Relaxed point defects in ZrSnNi (F-43m)

Each is one defect in a periodic cell, named by the atoms that it adds and removes. Nearby atoms may have rearranged, and its site needn't be the most stable one. Unless it was free, the lattice is the bulk crystal's, which may come from another functional.

One interstitial He atom (HeNi4Sn4Zr4), relaxed in r2SCAN with the lattice free:
13
Lattice="0.0004 -0.0004 -6.1487 6.1487 0.0004 -0.0004 6.1486 -6.1486 -6.1495" pbc="T T T"
Ni 7.855 -4.67 -10.71
Sn 3.266 -3.111 -9.195
Zr 6.318 -3.133 -9.173
Ni 4.781 -4.67 -7.636
He 7.855 -4.669 -7.637
Ni 1.707 -1.596 -7.635
Zr 3.244 -3.133 -6.098
Sn 6.296 -3.111 -6.077
Zr 0.17 -0.059 -6.098
Sn 3.266 -0.081 -6.076
Ni 4.781 -1.596 -4.561
Sn 0.147 -0.081 -3.046
Zr 3.244 -0.058 -3.024
